Relaxed structures from a DFT study of the reaction Si-O + H2 → Si-H + H-O of one molecule with one Si-O bond in organosilicate glass (SiCOH) with two methyl groups to three Si (modelled as Si27C18O45H54)

They can include metastable forms, forms that only their symmetry keeps from distorting, and reference structures, such as a clean host or a free molecule. Many lattices were held, and may come from another functional. Learned potentials proposed many of the starting structures, and made any amorphous part.

A cell of the film with the gas or its products, at a minimum along the reaction's path (18 C, 56 H, 45 O and 27 Si atoms), relaxed in r2SCAN+rVV10:
146
Lattice="12.1381 -0.1756 0.0355 -0.1779 12.2876 0.3125 0.0369 0.3095 12.2571" pbc="T T T"
H 10.779 5.176 0.25
H 3.969 9.616 0.53
C 4.427 10.612 0.486
H 9.261 3.153 0.597
O 1.917 11.835 0.596
C 9.835 2.242 0.782
Si 10.641 9.35 0.95
H 5.428 10.552 0.922
O 4.117 1.054 1
H 9.129 1.424 0.962
O 7.094 4.566 1.066
Si 5.513 1.815 1.233
C 11.305 5.214 1.208
O 4.605 6.835 1.195
O 11.704 10.565 1.214
H 11.963 4.343 1.255
H 8.264 8.93 1.304
H 8.603 10.669 1.297
Si 3.343 11.822 1.346
Si 0.116 6.941 1.388
O 11.22 8.001 1.629
C 8.977 9.695 1.631
O 6.635 0.75 1.742
H 10.402 2.393 1.706
H 10.556 5.125 2.002
O 5.411 3.006 2.338
Si 6.511 4.209 2.567
O 1.041 6.777 2.713
H 8.973 9.7 2.724
Si 4.919 6.819 2.772
O 3.133 11.483 2.921
O 5.821 8.116 3.148
O 5.737 5.493 3.18
O 6.402 10.683 3.187
O 8.623 0.025 3.293
H 8.438 2.869 3.31
O 2.15 9.089 3.301
Si 6.845 12.23 3.401
H 11.448 11.866 3.494
O 3.536 6.846 3.602
C 7.861 3.713 3.7
Si 2.068 7.517 3.703
H 0.524 1.469 3.9
H 8.547 4.551 3.868
Si 2.914 10.326 4.016
H 2.179 2.062 4.091
Si 5.843 9.441 4.065
H 10.902 10.299 4.07
H 0.822 3.187 4.236
H 10.842 5.993 4.317
O 6.274 0.559 4.383
C 11.028 11.348 4.359
C 1.151 2.165 4.46
O 4.347 9.79 4.568
H 7.455 3.414 4.671
H 10.739 7.721 4.676
Si 9.422 12.046 4.897
C 10.854 6.729 5.127
O 1.551 7.39 5.22
H 11.764 11.368 5.169
O 9.731 1.188 5.35
O 2.094 10.872 5.287
O 6.785 9.226 5.359
H 9.984 6.548 5.766
O 4.155 0.159 5.884
Si 5.751 0.386 5.924
O 8.702 10.968 5.881
H 10.066 4.188 5.974
H 7.05 6.621 6.022
Si 0.281 6.811 6.058
Si 1.105 1.89 6.281
H 7.193 5.941 6.295
O 0.628 5.268 6.448
H 5.681 2.775 6.452
Si 7.408 10.222 6.508
Si 2.633 11.641 6.634
O 1.691 0.445 6.73
H 3.757 5.56 6.677
Si 10.146 1.881 6.765
C 9.642 3.646 6.823
H 8.558 3.786 6.815
O 11.749 1.783 6.947
C 6.112 1.884 6.922
O 6.288 11.349 6.883
O 2 3.057 6.986
H 7.184 2.03 7.066
O 0.167 7.718 7.395
Si 1.672 4.564 7.493
C 3.24 5.519 7.642
H 8.649 8.483 7.626
H 10.043 4.098 7.738
H 3.67 9.707 7.713
H 5.653 1.779 7.912
C 7.874 9.188 7.943
O 9.407 1.049 7.95
H 3.048 6.546 7.968
C 2.94 10.468 8.007
H 7.012 8.611 8.288
H 2.014 9.964 8.297
H 3.916 5.057 8.371
H 8.271 9.771 8.778
O 0.864 4.478 8.905
H 3.323 10.991 8.89
H 9.716 6.899 8.963
Si 12.028 7.737 9.008
O 11.751 9.331 9.222
Si 9.43 0.409 9.435
H 7.182 4.252 9.555
H 10.831 5.666 9.578
C 10.596 6.735 9.594
H 6.963 11.814 9.567
O 10.091 11.3 9.689
O 1.255 7.519 9.765
H 2.106 1.802 9.97
H 3.353 3.054 10.126
H 6.368 7.719 10.142
H 7.18 1.03 10.196
Si 11.212 10.346 10.344
C 7.531 12.377 10.316
O 10.175 1.437 10.442
Si 1.127 4.006 10.437
H 8.123 5.48 10.412
C 2.404 2.691 10.538
C 7.696 4.476 10.498
H 8.519 3.764 10.603
H 10.324 7.019 10.616
O 0.283 11.428 10.925
O 11.826 3.377 11.083
Si 1.856 6.919 11.135
O 3.439 7.234 11.137
C 6.202 7.935 11.201
H 7.528 11.802 11.25
O 1.611 5.327 11.262
H 5.986 9.002 11.303
H 2.59 2.393 11.573
O 5.192 5.308 11.594
O 10.57 9.489 11.577
Si 11.004 2.104 11.664
H 7.139 7.728 11.731
H 4.558 11.194 11.686
Si 6.5 4.372 11.886
Si 4.844 6.885 11.861
O 6.028 2.814 12.094
O 12.095 1.042 12.231
O 1.124 7.632 12.391
Si 0.419 12.034 12.434

A cell of the film with the gas or its products, at a minimum along the reaction's path (18 C, 56 H, 45 O and 27 Si atoms), relaxed in r2SCAN+rVV10:
146
Lattice="12.1381 -0.1756 0.0355 -0.1779 12.2876 0.3125 0.0369 0.3095 12.2571" pbc="T T T"
H 4.015 9.693 0.333
H 10.952 4.859 0.445
O 0.959 7.298 0.432
C 4.461 10.691 0.428
H 9.26 3.079 0.495
Si 10.36 9.489 0.58
C 9.847 2.184 0.714
O 1.883 11.75 0.811
H 9.154 1.353 0.883
O 10.604 7.917 0.885
H 5.456 10.588 0.872
O 7.23 4.39 1.007
H 7.96 9.408 0.952
O 11.648 10.386 1.071
H 8.569 11.062 1.168
O 4.09 1.002 1.251
Si 5.508 1.759 1.344
C 8.788 10.006 1.346
Si 11.786 6.942 1.42
C 11.179 5.216 1.453
O 4.869 6.671 1.521
Si 3.365 11.744 1.461
H 10.384 2.364 1.651
O 6.671 0.703 1.788
H 11.938 4.551 1.876
H 10.265 5.139 2.051
O 5.533 2.988 2.422
H 8.816 9.848 2.427
Si 6.809 4.034 2.558
O 0.035 7.665 2.873
O 2.042 6.112 3.021
Si 5.424 6.697 3.027
O 3.29 11.223 2.992
H 8.637 2.46 3.091
O 8.717 -0.031 3.297
O 6.332 5.391 3.306
O 6.276 8.052 3.281
O 2.364 8.812 3.338
O 6.467 10.666 3.287
H 2.838 5.731 3.404
H 11.558 11.89 3.425
Si 6.932 12.208 3.448
C 8.179 3.34 3.542
Si 1.456 7.506 3.627
H 8.96 4.091 3.694
H 0.562 1.662 3.868
H 11.008 10.295 3.923
H 2.238 2.197 4.041
H 4.328 6.665 4.006
Si 3.084 10.053 4.08
Si 6.063 9.38 4.179
H 0.915 3.35 4.288
C 11.15 11.326 4.269
O 6.42 0.59 4.434
C 1.225 2.31 4.446
H 7.803 3.048 4.527
O 4.52 9.525 4.625
H 10.453 6.343 4.809
Si 9.569 12.033 4.868
H 11.901 11.303 5.065
O 1.279 7.426 5.223
O 9.915 1.202 5.253
O 2.264 10.629 5.346
O 6.98 9.275 5.497
H 10.524 7.921 5.589
H 10.329 4.228 5.705
C 10.661 6.845 5.758
O 8.896 11.015 5.945
Si 5.855 0.393 5.956
O 4.109 12.32 6.144
Si 1.207 1.907 6.246
Si 0.255 6.775 6.301
O 1.791 0.423 6.537
H 5.578 2.775 6.456
H 8.764 3.92 6.48
O 0.701 5.22 6.533
H 9.92 6.515 6.489
Si 10.275 1.972 6.639
C 9.842 3.748 6.555
Si 7.604 10.297 6.612
Si 2.738 11.572 6.605
H 3.8 5.627 6.71
O 11.856 1.779 6.93
C 6.078 1.928 6.939
O 2.096 3.022 7.049
O 6.477 11.429 6.958
H 7.136 2.163 7.082
H 10.206 4.235 7.467
Si 1.768 4.529 7.572
C 3.334 5.494 7.692
O 0.504 7.578 7.677
H 8.676 8.454 7.732
O 9.415 1.315 7.854
H 5.63 1.801 7.931
H 3.806 9.844 7.96
H 3.141 6.488 8.113
C 8.072 9.301 8.075
C 3.005 10.573 8.12
H 4.056 4.984 8.341
H 2.099 10.032 8.4
H 7.183 8.904 8.574
H 8.658 9.859 8.807
O 1.02 4.472 9.018
H 3.283 11.213 8.964
Si 9.647 0.512 9.239
H 9.879 7.048 9.181
Si 0.085 7.955 9.184
O 11.927 9.381 9.194
O 10.545 11.612 9.215
H 7.216 11.796 9.389
H 6.937 4.093 9.513
H 10.944 5.751 9.76
C 10.753 6.83 9.804
O 1.392 7.677 10.106
Si 11.366 10.562 10.121
H 2.272 1.858 10.154
C 7.845 12.2 10.187
H 7.485 0.748 10.338
O 10.315 1.487 10.347
H 3.502 3.123 10.346
H 7.971 5.303 10.29
H 6.167 7.718 10.287
C 7.522 4.312 10.413
H 8.332 3.577 10.469
Si 1.238 4.038 10.572
C 2.543 2.754 10.726
H 10.491 7.097 10.833
O 0.453 11.447 10.902
H 7.977 11.424 10.948
O 11.945 3.35 11.183
O 10.314 9.969 11.214
O 1.611 5.371 11.425
C 6.179 7.879 11.37
Si 1.852 6.964 11.479
H 6.012 8.944 11.553
Si 11.078 2.065 11.652
O 3.424 7.265 11.658
H 7.18 7.622 11.736
H 4.609 11.411 11.675
H 2.694 2.463 11.769
O 5.17 5.259 11.761
Si 6.452 4.253 11.903
O 5.917 2.719 12.154
Si 4.894 6.824 12.159
O 12.09 0.944 12.258
Si 0.446 11.947 12.46

A cell of the film after the reaction (18 C, 56 H, 45 O and 27 Si atoms), relaxed in r2SCAN+rVV10:
146
Lattice="12.1381 -0.1756 0.0355 -0.1779 12.2876 0.3125 0.0369 0.3095 12.2571" pbc="T T T"
H 9.217 3.129 0.387
H 10.903 4.884 0.431
O 0.858 7.341 0.419
C 4.412 10.784 0.389
Si 10.347 9.505 0.525
C 9.762 2.21 0.606
H 9.034 1.402 0.738
H 7.931 9.548 0.796
H 5.404 10.668 0.837
O 1.837 11.831 0.799
O 10.519 7.947 0.93
O 7.193 4.44 1.039
O 11.641 10.387 1.022
H 8.607 11.176 1.022
C 8.771 10.111 1.215
O 4.053 1.058 1.273
Si 5.486 1.785 1.361
C 11.104 5.236 1.447
Si 11.706 6.963 1.438
Si 3.316 11.809 1.45
H 10.274 2.354 1.563
O 4.604 6.489 1.743
O 6.639 0.702 1.762
H 11.851 4.567 1.885
H 10.174 5.156 2.019
H 8.756 9.962 2.296
H 2.905 6.237 2.368
O 5.539 2.995 2.457
Si 6.812 4.041 2.591
O 2.113 6.176 2.924
O -0.021 7.659 2.895
H 8.634 2.441 3.037
O 3.237 11.259 2.97
Si 5.352 6.631 3.188
O 6.176 8.031 3.229
O 6.442 10.642 3.218
O 2.303 8.854 3.3
O 6.353 5.381 3.382
H 11.546 11.825 3.382
Si 6.912 12.183 3.404
C 8.201 3.315 3.523
Si 1.449 7.505 3.568
O 8.519 12.228 3.558
H 8.996 4.05 3.677
H 10.962 10.232 3.85
H 0.712 1.497 3.906
Si 3.034 10.082 4.049
H 2.36 2.098 4.14
Si 6.011 9.373 4.122
C 11.12 11.254 4.212
H 0.994 3.209 4.29
H 4.351 6.62 4.255
O 6.409 0.546 4.402
C 1.326 2.184 4.494
H 7.843 2.999 4.507
O 4.476 9.555 4.581
Si 9.553 11.99 4.812
H 10.457 6.348 4.865
H 11.863 11.206 5.015
O 9.935 1.158 5.187
O 1.305 7.338 5.159
O 2.227 10.643 5.331
O 6.933 9.262 5.437
H 10.386 4.182 5.666
H 10.558 7.911 5.669
C 10.699 6.833 5.815
Si 5.844 0.37 5.926
O 8.863 10.986 5.893
O 4.095 12.312 6.119
Si 1.232 1.828 6.3
Si 0.311 6.745 6.292
H 5.613 2.761 6.379
H 8.808 3.894 6.425
C 9.882 3.702 6.505
Si 10.283 1.917 6.582
O 0.723 5.186 6.552
H 9.983 6.489 6.566
Si 7.571 10.268 6.561
Si 2.755 11.527 6.613
O 1.814 0.354 6.66
H 3.857 5.458 6.669
O 11.851 1.698 6.912
C 6.082 1.913 6.891
O 6.455 11.402 6.933
H 7.142 2.128 7.055
O 2.074 2.963 7.12
H 10.249 4.173 7.424
Si 1.79 4.496 7.589
O 0.625 7.58 7.643
C 3.384 5.418 7.656
H 8.673 8.43 7.666
O 9.392 1.258 7.774
H 3.871 9.703 7.779
H 5.605 1.815 7.873
H 3.222 6.445 8
C 8.041 9.254 8.013
C 3.122 10.454 8.053
H 4.084 4.933 8.347
H 2.227 9.936 8.402
H 7.152 8.824 8.485
H 8.599 9.814 8.767
H 3.515 11.043 8.889
O 1.058 4.507 9.045
H 9.944 7.08 9.09
Si 0.157 7.975 9.133
O 12.002 9.404 9.128
Si 9.647 0.499 9.18
O 10.547 11.595 9.184
H 7.214 11.798 9.356
H 6.829 4.227 9.539
H 10.994 5.777 9.684
C 10.808 6.856 9.725
O 1.43 7.704 10.109
Si 11.402 10.557 10.07
O 10.318 1.525 10.242
H 2.309 1.912 10.192
C 7.855 12.186 10.153
H 7.503 0.728 10.324
H 7.887 5.405 10.334
H 8.246 3.673 10.441
C 7.438 4.411 10.431
H 3.513 3.184 10.469
Si 1.232 4.069 10.601
H 6.236 7.934 10.737
C 2.541 2.798 10.794
H 10.53 7.126 10.75
H 7.992 11.396 10.898
O 0.459 11.476 10.865
O 11.926 3.372 11.168
O 10.372 9.903 11.15
O 1.574 5.407 11.464
Si 1.806 7.001 11.511
Si 11.033 2.086 11.582
H 4.569 11.542 11.653
H 2.644 2.489 11.838
O 5.098 5.289 11.842
O 3.368 7.305 11.796
C 6.162 7.919 11.83
Si 6.403 4.304 11.943
O 12.008 0.948 12.213
O 5.895 2.76 12.177
H 7.12 7.563 12.229
H 6.01 8.945 12.171
Si 4.796 6.809 12.36
Si 0.415 11.976 12.422
H 4.001 10.103 12.51

A cell of the film after the gas was taken out (18 C, 54 H, 45 O and 27 Si atoms), relaxed in r2SCAN+rVV10:
144
Lattice="12.1381 -0.1756 0.0355 -0.1779 12.2876 0.3125 0.0369 0.3095 12.2571" pbc="T T T"
H 10.794 5.16 0.263
H 3.958 9.622 0.54
C 4.416 10.618 0.489
H 9.249 3.158 0.596
O 1.909 11.845 0.595
C 9.818 2.244 0.783
H 5.418 10.56 0.921
O 4.112 1.061 1.006
H 9.107 1.43 0.962
Si 10.638 9.346 0.956
O 7.082 4.575 1.053
Si 5.507 1.827 1.234
C 11.315 5.207 1.224
O 4.617 6.825 1.18
O 11.702 10.561 1.218
H 11.978 4.341 1.279
H 8.262 8.927 1.315
H 8.601 10.666 1.304
Si 3.333 11.831 1.349
Si 0.115 6.941 1.399
O 11.214 7.997 1.64
C 8.976 9.693 1.639
O 6.637 0.772 1.747
H 10.385 2.393 1.708
H 10.562 5.118 2.015
O 5.402 3.022 2.335
Si 6.51 4.219 2.558
O 1.043 6.782 2.722
H 8.974 9.699 2.732
Si 4.928 6.829 2.758
O 3.118 11.493 2.923
O 5.82 8.136 3.12
O 5.752 5.51 3.179
O 6.398 10.7 3.173
O 8.625 0.033 3.294
H 8.442 2.875 3.271
O 2.147 9.096 3.305
Si 6.846 12.243 3.401
H 11.45 11.868 3.482
O 3.545 6.856 3.589
C 7.868 3.712 3.677
Si 2.077 7.523 3.705
H 8.555 4.548 3.848
H 0.525 1.463 3.924
Si 5.845 9.453 4.049
Si 2.913 10.333 4.018
H 2.181 2.06 4.106
H 10.907 10.302 4.063
H 0.82 3.18 4.261
H 10.872 5.986 4.314
C 11.032 11.351 4.35
O 6.278 0.566 4.388
C 1.155 2.159 4.481
H 7.471 3.4 4.648
O 4.351 9.8 4.559
H 10.761 7.714 4.668
Si 9.428 12.048 4.894
C 10.876 6.724 5.122
O 1.571 7.391 5.225
H 11.771 11.373 5.157
O 6.792 9.236 5.337
O 2.098 10.875 5.295
O 9.744 1.186 5.352
H 10.003 6.541 5.757
O 4.165 0.155 5.891
Si 5.76 0.385 5.929
O 8.713 10.967 5.878
H 10.103 4.176 5.972
Si 0.298 6.813 6.061
Si 1.114 1.882 6.302
H 5.689 2.772 6.457
O 0.65 5.272 6.457
Si 7.416 10.219 6.496
Si 2.645 11.635 6.643
H 3.777 5.558 6.725
O 1.707 0.44 6.751
Si 10.155 1.875 6.771
C 9.664 3.645 6.821
H 8.582 3.802 6.804
C 6.119 1.882 6.93
O 6.3 11.347 6.882
O 11.756 1.767 6.966
O 2.005 3.054 7.006
H 7.19 2.029 7.077
O 0.171 7.724 7.395
Si 1.679 4.562 7.512
H 8.656 8.472 7.6
H 10.067 4.096 7.735
C 3.249 5.512 7.684
H 3.686 9.689 7.687
H 5.657 1.777 7.918
C 7.877 9.172 7.922
O 9.405 1.046 7.951
H 3.055 6.538 8.014
C 2.961 10.447 8.002
H 7.014 8.59 8.255
H 2.038 9.939 8.295
H 3.915 5.042 8.418
H 8.268 9.744 8.767
O 0.855 4.476 8.914
H 3.357 10.955 8.888
H 9.705 6.912 8.973
Si 12.022 7.743 9.007
O 11.743 9.335 9.224
Si 9.418 0.406 9.437
H 7.194 4.235 9.548
H 10.825 5.668 9.56
C 10.592 6.737 9.591
H 6.945 11.828 9.559
O 10.071 11.292 9.699
O 1.244 7.522 9.77
H 2.091 1.803 9.995
H 3.338 3.055 10.143
H 6.315 7.719 10.093
H 7.17 1.041 10.192
Si 11.201 10.346 10.349
C 7.514 12.385 10.311
O 10.165 1.431 10.446
Si 1.111 4.008 10.449
H 8.133 5.464 10.405
C 7.701 4.462 10.493
C 2.389 2.695 10.559
H 8.52 3.747 10.61
H 10.333 7.01 10.62
O 0.268 11.434 10.928
O 11.808 3.377 11.087
Si 1.841 6.921 11.141
O 3.424 7.229 11.136
C 6.17 7.949 11.153
H 5.935 9.013 11.242
H 7.505 11.808 11.243
O 1.588 5.331 11.273
H 2.575 2.403 11.595
O 5.193 5.311 11.564
O 10.569 9.482 11.583
Si 10.989 2.102 11.669
H 7.122 7.769 11.666
H 4.541 11.196 11.687
Si 4.839 6.885 11.842
Si 6.495 4.373 11.874
O 6.015 2.819 12.091
O 12.079 1.042 12.242
O 1.116 7.638 12.398
Si 0.409 12.037 12.438

A cell of the film with the gas or its products, at a minimum along the reaction's path (18 C, 56 H, 45 O and 27 Si atoms), relaxed in r2SCAN+rVV10:
146
Lattice="12.1381 -0.1756 0.0355 -0.1779 12.2876 0.3125 0.0369 0.3095 12.2571" pbc="T T T"
O 12.084 0.745 0.06
O 1.125 7.326 0.199
H 10.811 5.193 0.3
C 4.467 10.623 0.517
H 4.005 9.629 0.559
O 1.964 11.859 0.598
H 9.284 3.162 0.677
C 9.865 2.258 0.872
O 4.159 1.063 1.048
Si 10.699 9.359 1.036
H 5.464 10.559 0.96
H 9.165 1.439 1.071
O 7.134 4.581 1.094
O 4.595 6.809 1.241
Si 5.554 1.828 1.274
H 11.982 4.346 1.311
C 11.332 5.223 1.262
O 11.775 10.568 1.282
H 8.318 8.972 1.402
H 8.685 10.704 1.411
Si 3.378 11.832 1.372
Si 0.157 6.939 1.454
O 11.275 8.008 1.714
C 9.045 9.722 1.733
O 6.679 0.773 1.794
H 10.443 2.427 1.786
H 10.576 5.138 2.051
O 5.448 3.031 2.366
Si 6.557 4.227 2.598
O 1.083 6.748 2.776
Si 4.943 6.824 2.811
H 9.047 9.716 2.826
O 3.139 11.476 2.938
O 5.793 5.516 3.216
O 5.829 8.141 3.152
O 6.418 10.704 3.227
H 8.478 2.878 3.334
O 2.177 9.072 3.335
O 8.631 0.041 3.388
Si 6.858 12.249 3.46
H 11.441 11.887 3.583
C 7.901 3.718 3.731
O 3.577 6.84 3.671
Si 2.104 7.505 3.761
H 8.588 4.552 3.914
H 1.855 1.891 4.014
Si 2.927 10.323 4.039
H 0.091 1.735 4.052
Si 5.856 9.452 4.091
H 10.924 10.318 4.184
O 6.257 0.58 4.424
H 0.85 3.307 4.351
H 10.874 6.023 4.369
C 0.944 2.228 4.521
H 4.054 3.574 4.487
C 11.033 11.373 4.457
O 4.362 9.804 4.598
H 7.487 3.407 4.695
H 10.763 7.749 4.732
Si 9.418 12.05 4.997
H 3.725 3.476 5.149
C 10.88 6.757 5.181
O 1.582 7.395 5.278
O 2.096 10.874 5.301
H 11.776 11.416 5.258
O 6.796 9.222 5.383
O 9.713 1.183 5.468
H 10.009 6.569 5.817
O 4.13 0.189 5.916
Si 5.73 0.394 5.963
O 8.697 10.959 5.966
H 10.063 4.183 6.078
Si 0.304 6.834 6.116
Si 1.034 1.907 6.337
H 5.737 2.779 6.528
O 0.632 5.288 6.51
Si 7.383 10.214 6.553
Si 2.608 11.661 6.647
O 1.644 0.452 6.713
H 3.756 5.556 6.728
Si 10.113 1.884 6.885
C 9.611 3.651 6.92
H 8.528 3.8 6.883
O 6.252 11.339 6.9
C 6.115 1.864 6.994
O 1.971 3.054 7.024
O 11.715 1.787 7.089
H 7.187 1.961 7.176
Si 1.669 4.563 7.547
O 0.192 7.746 7.451
C 3.25 5.497 7.698
H 8.511 8.41 7.697
H 3.645 9.741 7.745
H 9.993 4.108 7.84
H 5.621 1.759 7.967
H 3.068 6.519 8.049
C 7.796 9.181 8.004
C 2.907 10.498 8.031
O 9.367 1.056 8.068
H 1.982 9.99 8.314
H 3.929 5.012 8.409
H 6.896 8.681 8.372
H 8.245 9.752 8.82
H 3.28 11.026 8.916
O 0.865 4.479 8.959
H 9.727 6.928 9.014
Si 12.041 7.753 9.064
O 11.758 9.343 9.293
Si 9.411 0.395 9.544
H 7.225 4.235 9.59
H 10.838 5.676 9.602
C 10.608 6.746 9.638
H 6.946 11.801 9.684
O 1.264 7.529 9.826
O 10.068 11.284 9.773
H 2.114 1.806 10.035
H 3.354 3.067 10.17
H 6.428 7.702 10.224
H 7.166 1.009 10.326
H 8.145 5.489 10.434
Si 11.215 10.354 10.418
C 7.516 12.358 10.436
Si 1.126 4.008 10.492
C 7.731 4.481 10.531
O 10.172 1.41 10.552
C 2.411 2.701 10.594
H 8.565 3.781 10.65
H 10.343 7.014 10.666
O 0.278 11.46 10.976
O 11.826 3.371 11.134
Si 1.87 6.919 11.188
O 3.456 7.216 11.169
O 1.604 5.331 11.317
C 6.215 7.939 11.27
H 5.975 9.004 11.337
H 7.519 11.774 11.364
H 2.609 2.413 11.629
O 5.222 5.303 11.629
Si 11.018 2.103 11.747
O 10.608 9.491 11.664
H 4.606 11.206 11.718
H 7.135 7.765 11.841
Si 6.536 4.378 11.919
Si 4.857 6.875 11.906
O 6.07 2.818 12.132
Si 0.453 12.051 12.487

A cell of the film with the gas or its products, at a minimum along the reaction's path (18 C, 56 H, 45 O and 27 Si atoms), relaxed in r2SCAN+rVV10:
146
Lattice="12.1381 -0.1756 0.0355 -0.1779 12.2876 0.3125 0.0369 0.3095 12.2571" pbc="T T T"
O 11.949 0.479 0.11
O 1.02 7.076 0.213
Si 0.355 11.509 0.314
H 9.238 3.047 0.488
H 3.983 9.611 0.524
C 4.429 10.614 0.519
H 10.713 4.928 0.617
C 9.771 2.127 0.737
O 1.887 11.721 0.695
H 9.033 1.328 0.869
H 5.433 10.55 0.942
O 4.003 1.015 1.144
O 7.069 4.457 1.067
Si 10.704 9.081 1.156
Si 5.423 1.759 1.282
O 4.516 6.69 1.333
H 12.074 4.093 1.369
O 11.773 10.304 1.379
Si 3.313 11.749 1.438
C 11.394 4.942 1.472
H 8.677 10.414 1.483
Si 0.18 6.69 1.554
O 6.543 0.65 1.688
H 10.26 2.285 1.702
H 8.345 8.687 1.677
O 11.288 7.744 1.852
C 9.074 9.477 1.887
O 5.427 2.927 2.415
H 10.802 4.807 2.384
Si 6.559 4.111 2.596
O 1.221 6.565 2.792
Si 4.951 6.7 2.885
H 9.138 9.582 2.975
O 3.128 11.336 2.997
O 6.45 10.585 3.141
O 5.827 5.401 3.246
O 5.855 8.02 3.164
O 8.495 0.128 3.323
H 11.508 0.622 3.325
H 8.503 2.768 3.27
O 2.246 8.903 3.406
H 11.119 11.17 3.442
Si 6.748 12.165 3.366
H 1.652 1.246 3.71
C 7.956 3.625 3.671
H 8.654 4.463 3.781
O 3.641 6.703 3.836
Si 2.15 7.338 3.847
H 1.641 3.001 3.971
Si 5.925 9.355 4.06
Si 2.983 10.17 4.094
H 11.612 8.948 4.234
C 11.057 11.986 4.163
O 6.035 0.413 4.293
C 1.985 2.043 4.38
H 3.081 2.052 4.357
O 4.45 9.711 4.622
H 7.6 3.353 4.668
H 11.804 11.806 4.941
Si 9.38 12.195 4.858
O 1.52 7.226 5.329
C 11.358 8.794 5.287
O 6.922 9.172 5.315
O 11.169 6.023 5.43
H 10.269 8.74 5.363
O 2.154 10.676 5.377
O 9.498 1.243 5.481
H 11.479 5.133 5.639
O 8.872 10.912 5.728
H 11.698 9.667 5.849
Si 5.742 0.279 5.899
Si -0.014 7.435 5.891
Si 1.382 1.82 6.108
O 11.925 1.951 6.25
H 5.537 2.677 6.231
Si 7.584 10.192 6.416
O 4.007 12.218 6.43
H 9.592 4.118 6.5
H 0.859 4.907 6.578
O 1.642 0.318 6.68
Si 10.386 1.789 6.737
C 6.098 1.877 6.729
H 7.163 2.122 6.689
Si 2.598 11.471 6.741
O 6.483 11.343 6.79
H 3.851 5.433 6.882
O 2.18 2.859 7.084
C 9.75 3.413 7.323
O 0.118 7.468 7.508
Si 1.772 4.357 7.594
H 8.788 8.432 7.559
H 5.778 1.85 7.775
C 3.282 5.39 7.818
O 10.283 0.653 7.896
H 8.799 3.308 7.855
C 8.065 9.194 7.872
H 10.47 3.858 8.02
H 3.451 9.539 7.978
H 3.008 6.412 8.096
C 2.726 10.337 8.172
H 7.187 8.678 8.274
H 1.759 9.875 8.388
H 3.934 4.984 8.602
H 8.522 9.785 8.667
O 0.891 4.231 8.968
H 9.691 6.613 9.078
Si 11.971 7.518 9.112
H 3.038 10.877 9.072
H 7.179 11.992 9.073
H 7.498 1.371 9.343
Si 9.695 0.284 9.361
O 11.645 9.107 9.354
C 7.861 0.349 9.486
H 7.034 4.168 9.562
H 10.832 5.426 9.731
C 10.57 6.488 9.72
O 1.22 7.344 9.85
H 2.147 1.593 10.05
O 10.005 11.059 10.024
H 3.425 2.818 10.111
H 6.323 7.764 10.322
O 10.306 1.35 10.413
H 8.063 5.324 10.416
Si 1.223 3.813 10.512
C 7.581 4.344 10.495
Si 11.176 10.082 10.546
C 2.491 2.489 10.58
H 8.366 3.586 10.576
H 10.29 6.792 10.735
H 7.382 12.325 10.806
O 0.266 11.175 11.074
Si 1.852 6.762 11.211
O 3.403 7.209 11.249
O 11.966 3.189 11.251
O 1.743 5.151 11.281
C 6.165 7.911 11.396
H 2.719 2.214 11.613
O 5.141 5.274 11.643
H 5.968 8.972 11.567
Si 11.04 1.944 11.726
H 4.541 11.242 11.73
O 10.613 9.188 11.788
Si 6.413 4.29 11.909
H 7.101 7.656 11.907
Si 4.796 6.834 11.987
O 5.867 2.759 12.126
